Relaxed structures: Au7Ga2 with Bi on 3 of 6 Ga sites

The cell and atoms relaxed within their starting symmetry. The learned potential PET-MAD chose the sites of any additives.

The crystal (Au21Bi3Ga3), relaxed in r2SCAN:
{"group": "P3", "cell": {"a": 8.04, "c": 9.415}, "sites": [["Au", "1a", 0, 0, 0.9944], ["Au", "1b", "1/3", "2/3", 0.6266], ["Au", "1c", "2/3", "1/3", 0.5136], ["Au", "3d", 0.0274, 0.6848, 0.488], ["Au", "3d", 0.0468, 0.7124, 0.8003], ["Au", "3d", 0.0722, 0.3811, 0.038], ["Au", "3d", 0.3202, 0.0257, 0.632], ["Au", "3d", 0.3751, 0.3033, 0.0838], ["Au", "3d", 0.3753, 0.047, 0.3286], ["Bi", "1a", 0, 0, 0.3038], ["Bi", "1b", "1/3", "2/3", 0.2979], ["Bi", "1c", "2/3", "1/3", 0.8247], ["Ga", "1a", 0, 0, 0.7149], ["Ga", "1b", "1/3", "2/3", 0.8999], ["Ga", "1c", "2/3", "1/3", 0.212]]}
